Relaxed structures: Si0.34375Ge0.65625/Si0.90625Sn0.09375 on Si(001)

Each layer is strained to the substrate's lattice, and an alloy is one quasirandom cell.

A superlattice of the two layers (Ge33Si60Sn3), relaxed in r2SCAN:
96
Lattice="7.682 0 0 0 7.682 0 0 0 33.8294" pbc="T T T"
Ge 3.852 0.009 0.652
Ge 3.879 3.84 0.69
Ge 7.644 3.859 0.704
Ge 7.669 7.672 0.652
Ge 1.922 3.865 2.132
Si 5.76 3.862 2.144
Ge 1.914 7.661 2.105
Ge 5.767 7.669 2.133
Si 5.762 5.741 3.522
Si 1.921 5.775 3.534
Ge 1.889 1.91 3.567
Ge 5.793 1.95 3.562
Ge 3.844 5.788 4.928
Ge 7.68 5.76 4.941
Ge 3.842 1.897 4.992
Si 7.681 1.923 5.012
Si 7.656 0.006 6.363
Si 0.025 3.836 6.367
Ge 3.813 3.86 6.394
Si 3.868 7.664 6.388
Si 1.888 3.87 7.784
Ge 5.795 3.868 7.785
Ge 1.916 7.654 7.76
Si 5.768 7.652 7.76
Ge 1.914 1.947 9.185
Ge 5.767 1.886 9.182
Si 1.91 5.739 9.18
Si 5.77 5.79 9.178
Ge 3.842 1.924 10.64
Ge 3.842 5.758 10.578
Ge 7.68 5.765 10.589
Ge 7.68 1.916 10.651
Ge 3.87 3.857 12.087
Ge 7.652 3.86 12.082
Ge 0.01 7.662 12.079
Ge 3.831 7.666 12.07
Ge 1.917 3.868 13.525
Si 5.765 3.87 13.517
Ge 1.92 7.649 13.548
Ge 5.762 7.649 13.523
Ge 5.787 1.951 14.925
Si 5.763 5.729 14.923
Ge 1.896 1.924 14.976
Si 1.92 5.751 14.963
Ge 3.855 5.745 16.349
Ge 3.861 1.928 16.391
Si 7.663 1.927 16.387
Ge 7.67 5.747 16.355
Si 7.656 0.016 17.744
Si 3.85 3.846 17.793
Si 7.673 3.817 17.777
Si 3.867 7.668 17.757
Si 1.922 0.001 19.056
Si 1.921 3.831 19.129
Si 5.762 3.842 19.163
Si 5.761 7.671 19.154
Si 1.915 5.792 20.432
Si 1.936 1.88 20.458
Si 5.749 1.913 20.521
Si 5.766 5.758 20.543
Si 0.03 1.887 21.822
Si 3.785 5.779 21.847
Si 3.813 1.888 21.884
Si 0.055 5.779 21.852
Si 0.145 3.816 23.13
Si 0.032 0.01 23.242
Si 3.693 3.85 23.177
Si 3.815 7.656 23.286
Sn 5.781 3.916 24.573
Si 5.788 7.613 24.576
Si 1.9 0.02 24.685
Si 1.894 3.812 24.675
Si 1.81 5.758 25.994
Si 1.912 1.916 26.122
Si 5.896 5.888 26.099
Sn 5.746 1.812 26.245
Si 0.043 5.794 27.531
Sn 3.823 5.787 27.528
Si 0.142 1.91 27.652
Si 3.68 1.903 27.669
Si 0.027 3.872 28.938
Si 3.813 3.761 29.048
Si 0.061 7.669 28.987
Si 3.782 0.087 29.101
Si 5.786 0.026 30.336
Si 5.784 3.823 30.325
Si 1.896 3.858 30.385
Si 1.894 7.676 30.457
Si 5.793 1.929 31.728
Si 5.759 5.761 31.683
Si 1.89 1.947 31.769
Si 1.919 5.745 31.781
Si 3.853 1.937 33.078
Si 7.67 1.94 33.132
Si 7.655 5.75 33.084
Si 3.865 5.753 33.093
